Relaxed structures: amorphous In74W18Zn8 oxide

A learned potential made each cell by melting and quenching, and DFT then relaxed it at 0 K.

A cell of the glass, with its volume free (In28O66W7Zn3), relaxed in r2SCAN+rVV10:
104
Lattice="11.1185 0 0 0 11.1185 0 0 0 11.1185" pbc="T T T"
In 2.997 8.757 0.207
In 1.38 5.596 0.367
In 10.543 8.773 0.38
Zn 10.349 2.92 0.612
O 9.08 5.071 0.845
In 8.736 0.42 0.927
O 7.57 7.491 0.921
O 3.505 10.715 0.904
O 5.471 4.521 1.047
O 6.716 10.817 1.101
In 1.647 0.449 1.189
O 5.028 8.566 1.229
O 2.609 7.013 1.346
O 11.02 6.913 1.368
W 6.733 8.94 1.534
O 10.669 1.155 1.592
O 1.064 9.566 1.619
O 0.326 4.193 1.67
O 9.08 9.596 1.773
W 9.923 5.505 2.401
O 1.91 1.723 2.808
W 5.183 4.671 2.792
In 1.409 7.816 2.815
O 7.948 1.249 2.871
O 3.403 4.51 2.933
O 9.057 6.884 3.122
O 5.941 6.221 3.191
O 6.947 8.884 3.288
O 9.171 4.24 3.418
O 5.042 1.115 3.515
In 1.483 3.746 3.466
In 10.826 1.01 3.636
O 6.159 3.399 3.619
O 0.508 5.684 3.678
Zn 9.322 9.027 3.687
W 6.723 1.499 4.105
Zn 7.371 6.825 4.35
In 3.166 1.059 4.38
O 0.151 8.474 4.365
O 2.736 7.444 4.56
O 10.896 2.815 4.741
O 9.692 10.867 4.828
O 1.242 0.345 5.044
O 6.857 0.05 5.191
O 2.476 2.896 5.242
O 4.425 5.323 5.288
O 5.475 7.942 5.282
O 8.535 8.134 5.32
O 7.768 2.393 5.413
In 9.165 3.988 5.523
In 0.805 6.706 5.511
O 3.836 10.697 5.704
W 4.048 7.034 5.83
O 7.789 5.551 5.909
In 0.164 9.894 6.013
In 6.98 9.269 6.12
In 0.759 1.997 6.44
O 5.125 2.625 6.533
O 10.538 5.417 6.47
In 8.758 0.863 6.598
In 3.379 4.095 6.709
O 2.313 5.986 6.821
In 9.252 7.089 7.062
O 0.098 8.047 7.13
O 3.295 8.336 7.11
O 9.617 2.79 7.29
O 8.591 10.06 7.291
O 10.805 0.435 7.399
O 4.929 6.457 7.502
O 5.485 9.695 7.518
W 3.709 10.363 7.472
O 1.855 10.264 7.623
In 6.785 5.529 7.743
O 1.635 3.246 7.848
O 7.424 7.708 7.897
O 3.836 1.017 7.999
O 6.964 1.066 8.076
W 5.588 2.199 8.229
In 0.018 4.639 8.356
In 1.847 7.572 8.524
O 6.811 3.575 8.585
O 4.226 3.821 8.655
O 8.886 5.272 8.716
In 5.35 8.028 9
In 8.311 9.45 9.201
In 0.482 10.817 9.207
In 8.781 3.059 9.252
O 3.892 9.79 9.429
O 0.863 6.066 9.535
In 2.683 2.605 9.628
O 6.265 6.118 9.802
O 10.776 3.349 9.909
O 3.585 7.14 9.89
O 9.478 7.872 9.902
O 4.992 1.8 10.021
O 1.161 8.966 10.058
O 6.519 9.354 10.202
O 1.544 1.071 10.322
O 9.778 10.596 10.302
In 4.476 5.214 10.361
In 8.263 6.302 10.483
In 5.138 10.982 10.782
O 2.797 4.154 10.994
O 8.532 2.238 11.104

A cell of the glass, with its volume free (In28O66W7Zn3), relaxed in r2SCAN+rVV10:
104
Lattice="11.1391 0 0 0 11.1391 0 0 0 11.1391" pbc="T T T"
In 2.584 7.058 0.09
O 8.954 3.01 0.277
O 5.046 3.677 0.447
O 2.523 4.93 0.548
O 7.377 8.531 0.566
O 3.911 1.04 0.749
W 10.827 10.876 0.682
O 3.626 8.868 0.84
O 0.472 3.066 0.903
In 8.522 6.792 0.858
O 1.415 11.069 1.044
Zn 7.455 10.356 1.328
O 9.294 0.211 1.591
O 6.533 0.995 1.63
O 7.628 5.07 1.605
O 10.422 6.528 1.576
O 4.698 6.701 1.649
In 0.855 5.107 1.831
O 1.769 7.322 2.021
In 8.376 2.038 2.077
In 4.331 4.71 2.145
In 4.59 0.908 2.678
In 3.687 8.167 2.837
O 11.076 9.939 2.803
In 11.108 7.895 2.95
O 7.817 9.829 3.107
O 4.208 2.889 3.221
O 8.098 6.879 3.202
O 10.76 4.188 3.275
O 2.488 5.134 3.323
O 10.084 1.692 3.407
O 7.646 3.353 3.395
O 3.19 10.222 3.512
W 7.538 5.135 3.625
O 5.825 5.318 3.892
In 9.38 10.781 3.95
O 1.565 1.795 4.135
O 5.286 8.48 4.294
W 0.048 2.823 4.365
In 1.377 10.8 4.379
O 7.716 1.084 4.51
O 0.44 6.595 4.537
In 7.299 8.45 4.492
O 5.108 0.496 4.655
O 2.857 7.559 4.778
W 2.286 5.863 5.035
O 9.318 8.465 5.103
In 3.683 2.896 5.178
O 1.194 4.158 5.327
O 8.498 5.123 5.269
In 4.154 9.671 5.539
O 10.743 10.906 5.46
O 3.794 4.997 5.595
W 6.6 0.745 5.842
O 10.295 2.667 5.925
In 10.049 6.633 5.908
O 7.118 10.156 6.056
O 5.464 2.447 6.222
O 2.287 10.399 6.284
Zn 9.918 9.644 6.69
O 2.494 2.377 6.803
In 8.883 3.705 7.041
O 1.919 6.013 6.99
O 7.652 1.694 7.157
O 4.997 11.001 7.154
O 5.81 6.454 7.279
O 11.042 8.107 7.331
O 10.535 5.114 7.444
O 8.525 6.922 7.376
O 3.788 8.427 7.388
In 1.249 3.937 7.47
In 3.116 0.701 7.79
In 1.761 8.881 7.895
In 3.803 6.367 7.956
In 5.588 3.152 8.139
O 7.354 4.548 8.164
O 9.241 10.363 8.297
W 7.156 6.497 8.434
Zn 5.201 9.467 8.363
O 3.944 4.393 8.586
O 9.772 2.766 8.817
O 6.671 8.29 8.931
In 8.593 1.071 9.012
In 10.756 6.666 8.959
O 2.122 10.557 9.11
O 4.19 1.796 9.285
O 1.247 3.171 9.463
O 1.422 7.447 9.54
O 6.843 2.398 9.696
In 8.446 9.201 9.793
O 4.144 7.056 9.874
O 8.982 7.165 9.893
O 6.764 5.969 10.244
O 5.039 10.12 10.175
In 3.277 3.425 10.374
O 10.584 4.976 10.362
O 10.621 1.004 10.539
W 10.694 3.207 10.503
O 7.675 11.037 10.483
In 5.706 0.938 10.71
In 3.06 10.545 10.949
In 7.01 4.038 11.002
O 10.432 9.35 11.025
In 5.458 7.995 11.109

A cell of the glass, with its volume free (In26O63W7Zn3), relaxed in r2SCAN+rVV10:
99
Lattice="11.0579 0 0 0 11.0579 0 0 0 11.0579" pbc="T T T"
O 5.113 7.466 0.034
O 3.521 0.358 0.06
O 2.055 8.416 0.169
In 7.08 0.836 0.544
In 3.294 6.707 0.638
W 8.942 8 0.723
O 9.307 9.778 0.661
O 0.533 0.242 0.841
O 4.614 4.845 1.152
O 5.679 2.445 1.356
In 5.581 8.918 1.494
In 1.928 9.767 1.623
O 8.662 1.558 1.686
O 2.537 2.462 1.743
O 7.466 7.956 1.743
O 1.699 5.999 1.913
In 4.243 1.073 2.05
O 10.081 7.452 2.013
O 10.416 4.39 2.332
In 10.104 0.103 2.365
O 3.85 8.152 2.404
O 6 10.828 2.43
W 5.242 4.079 2.733
O 6.996 4.231 2.987
O 2.778 11.046 3.028
In 8.929 3.111 3.133
W 0.647 5.289 3.188
O 0.581 9.622 3.241
O 10.772 1.66 3.639
In 1.757 2.076 3.602
O 4.528 2.626 3.672
O 4.435 5.327 3.664
O 9.024 10.153 3.838
In 10.073 8.302 3.974
O 1.528 4.086 4.162
O 10.849 6.314 4.345
In 4.112 7.358 4.308
In 7.085 10.918 4.289
O 8.053 1.692 4.525
O 8.416 7.259 4.73
O 2.217 6.747 4.865
In 1.923 10.226 4.889
O 9.085 4.043 5.084
O 5.805 6.67 5.28
O 2.557 1.3 5.385
O 3.61 9.122 5.391
O 6.76 9.173 5.414
O 5.561 0.523 5.616
In 9.914 1.248 5.562
Zn 7.49 3.145 5.696
O 0.303 8.487 5.702
In 4.414 2.204 5.826
W 7.234 7.436 6.048
O 5.788 3.645 6.274
O 0.545 11.017 6.288
O 0.019 2.637 6.541
W 1.444 7.114 6.479
In 5.112 9.812 6.653
O 8.865 0.081 6.9
In 10.074 4.356 6.866
O 3.115 3.215 7.228
O 11.051 6.258 7.161
In 10.256 9.626 7.166
O 2.655 5.874 7.305
O 7.673 5.943 7.252
O 8.718 8.243 7.253
In 1.57 1.579 7.381
O 5.905 8.011 7.524
O 2.042 8.365 7.593
O 8.085 2.798 7.738
Zn 7.579 0.851 8.11
In 6.557 4.382 8.066
O 3.531 0.818 8.152
O 6.042 10.696 8.344
W 2.845 4.475 8.54
O 1.083 4.061 8.612
In 9.091 6.863 8.718
O 9.659 4.858 8.882
O 4.693 4.872 8.956
O 10.936 9.281 9.1
O 3.965 9.463 9.214
O 0.871 1.08 9.273
Zn 1.84 8.833 9.424
W 4.486 0.163 9.521
In 5.946 8.442 9.495
In 8.944 3.079 9.819
O 8.585 0.965 9.947
O 5.721 1.565 9.905
O 3.11 3.161 10.022
O 7.118 4.068 10.104
O 2.254 5.798 10.077
O 7.891 7.864 10.137
In 10.414 10.981 10.133
In 0.271 5.17 10.37
In 5.139 3.525 10.632
O 10.074 6.839 10.648
O 10.767 3.256 10.944
O 5.996 10.188 10.885
In 1.542 2.077 11.009

A cell of the glass, with its volume free (In28O66W7Zn3), relaxed in r2SCAN+rVV10:
104
Lattice="11.0751 0 0 0 11.0751 0 0 0 11.0751" pbc="T T T"
O 10.103 4.741 0.079
O 6.334 0.001 0.311
O 7.414 5.25 0.428
In 6.262 6.992 0.444
O 10.622 7.137 0.443
In 1.97 8.977 0.524
In 9.431 9.057 0.519
O 9.763 2.134 0.609
W 0.026 3.362 0.75
O 4.428 5.607 0.85
O 1.652 4.639 0.869
In 7.744 1.368 1.039
In 5.79 4.084 1.448
In 4.604 0.469 1.478
O 7.89 8.101 1.512
O 1.309 1.961 1.619
O 0.092 9.367 1.648
O 3.318 9.945 1.701
O 5.54 8.38 1.822
O 2.25 7.432 1.896
O 8.568 10.567 1.942
O 5.461 2.245 2.362
In 2.86 5.382 2.447
O 10.748 3.87 2.539
O 8.041 2.689 2.641
In 8.654 4.791 2.588
In 0.349 7.39 2.705
O 6.692 5.408 2.854
W 6.994 9.195 2.852
O 6.168 10.759 3.021
O 3.147 3.41 3.094
In 3.844 8.43 3.071
W 2.021 1.913 3.279
In 10.18 10.443 3.305
O 3.47 0.887 3.437
O 9.795 6.394 3.414
O 0.924 0.357 3.736
O 4.073 6.43 3.804
O 1.479 5.951 4.051
O 8.362 8.99 4.113
O 5.923 8.416 4.278
In 5.201 2.514 4.389
O 0.067 8.779 4.399
In 8.528 2.108 4.63
In 0.026 4.584 4.556
In 6.037 6.185 4.65
O 1.245 2.82 4.746
O 9.049 4.112 4.677
O 9.285 0.26 4.943
O 3.228 9.147 4.95
In 9.646 7.504 5.304
In 1.456 10.103 5.344
O 5.764 4.233 5.399
Zn 2.958 6.166 5.462
O 6.711 1.465 5.707
O 3.755 2.143 5.781
O 7.785 6.581 5.861
Zn 8.066 10.028 5.945
O 10.569 5.791 6.268
In 4.791 8.806 6.256
O 1.501 0.814 6.405
O 4.789 6.707 6.426
O 2.786 4.45 6.576
W 2.215 2.425 6.68
In 8.615 4.818 6.7
O 8.696 2.709 6.824
O 9.143 8.648 6.99
O 6.546 9.28 7.141
O 0.589 3.291 7.204
In 4.918 4.745 7.315
O 2.125 7.037 7.252
O 0.895 9.456 7.283
Zn 1.051 5.259 7.388
O 8.329 0.13 7.579
W 7.226 1.586 7.572
O 5.951 2.942 7.905
In 7.371 7.467 7.896
O 3.544 9.277 7.923
O 6.914 5.371 8.09
O 2.881 2.03 8.349
In 10.127 9.946 8.315
W 2.037 8.43 8.396
O 5.902 0.61 8.586
In 10.231 2.588 8.592
O 9.537 4.651 8.747
O 10.959 0.689 8.856
O 0.068 7.845 9.03
O 8.188 2.199 9.179
O 4.19 4.396 9.277
O 0.906 5.447 9.309
O 8.773 6.947 9.468
In 4.736 2.294 9.575
In 6.625 10.033 9.589
In 7.585 4.205 9.721
O 6.196 8.011 9.697
In 1.739 0.931 9.822
O 1.61 9.909 9.833
W 10.406 6.316 9.877
O 8.734 9.827 9.882
O 2.622 7.536 9.998
O 0.803 2.817 10.208
In 2.823 5.418 10.374
O 3.532 1.23 10.881
O 6.343 2.844 10.911

A cell of the glass, with its volume free (In28O63W6Zn3), relaxed in r2SCAN+rVV10:
100
Lattice="11.048 0 0 0 11.048 0 0 0 11.048" pbc="T T T"
O 7.35 1.834 0.126
In 5.67 3.115 0.201
O 2.669 0.629 0.465
O 4.101 4.546 0.539
O 9.234 4.59 0.548
W 7.708 5.762 0.557
O 4.2 7.846 0.597
O 7.901 9.36 0.705
O 5.362 10.682 0.862
O 6.633 7.04 1.24
In 8.64 2.717 1.463
O 10.327 8.271 1.462
O 6.97 4.189 1.729
In 10.919 6.244 1.818
In 0.219 10.088 1.816
O 4.999 2.099 2.016
O 0.654 4.221 1.968
O 2.227 9.317 1.954
In 2.773 4.298 2.058
W 3.286 7.927 2.134
O 2.279 6.471 2.212
Zn 2.8 0.916 2.306
O 8.812 6.254 2.364
W 5.716 0.305 2.495
In 8.421 8.599 2.611
O 0.94 0.593 2.938
O 6.752 10.034 3.114
O 7.076 1.52 3.179
O 2.538 2.578 3.261
O 9.443 2.615 3.295
In 5.971 3.501 3.481
O 4.432 7.899 3.516
O 9.743 10.232 3.455
O 4.177 11.022 3.451
In 0.416 2.721 3.554
O 4.079 4.617 3.79
O 0.191 6.87 3.958
In 8.68 1.054 4.532
In 8.463 5.811 4.476
O 7.975 7.809 4.466
O 6.543 5.173 4.621
O 2.166 9.421 4.55
In 0.345 10.587 4.741
O 1.337 4.231 4.89
In 4.75 6.279 4.898
In 3.234 3.106 5.204
O 10.908 1.55 5.32
O 5.285 2.578 5.285
W 0.886 5.964 5.334
O 2.626 6.455 5.414
W 3.509 10.298 5.39
O 10.059 4.96 5.468
O 5.261 9.891 5.471
O 2.815 0.894 5.638
O 7.865 2.606 5.839
In 6.99 8.884 5.885
O 8.246 10.628 5.91
O 5.409 7.234 6.668
O 0.297 10.35 6.839
O 0.441 6.728 6.936
W 6.315 2.552 6.959
O 3.16 9.613 7.012
O 2.361 3.08 7.093
In 9.388 3.726 7.139
In 0.983 1.497 7.18
O 8.058 5.428 7.223
O 5.711 1.012 7.412
O 5.238 4.021 7.539
O 8.156 8.272 7.49
In 9.403 9.96 7.496
O 10.219 2.046 8.107
In 6.282 5.758 8.146
In 9.391 6.73 8.175
In 4.22 8.215 8.214
O 7.569 2.839 8.343
Zn 1.368 9.636 8.356
O 10.504 4.974 8.623
O 1.984 0.448 8.779
In 3.263 3.617 8.871
O 3.183 5.688 8.916
O 10.616 8.334 8.874
In 1.252 6.611 9.028
O 2.406 8.302 9.194
O 5.084 9.796 9.33
O 8.647 10.554 9.275
O 5.573 7.172 9.485
In 8.675 1.509 9.587
O 4.594 2.259 9.7
In 3.948 0.317 9.926
O 1.647 3.124 10.093
O 6.658 4.905 10.309
O 8.54 6.845 10.355
In 0.958 1.198 10.505
In 10.98 4.152 10.528
Zn 4.247 6.121 10.546
In 9.547 9.017 10.545
O 0.678 6.081 10.935
In 6.126 8.828 10.872
O 11.028 10.47 10.891
O 10.166 2.172 11.022
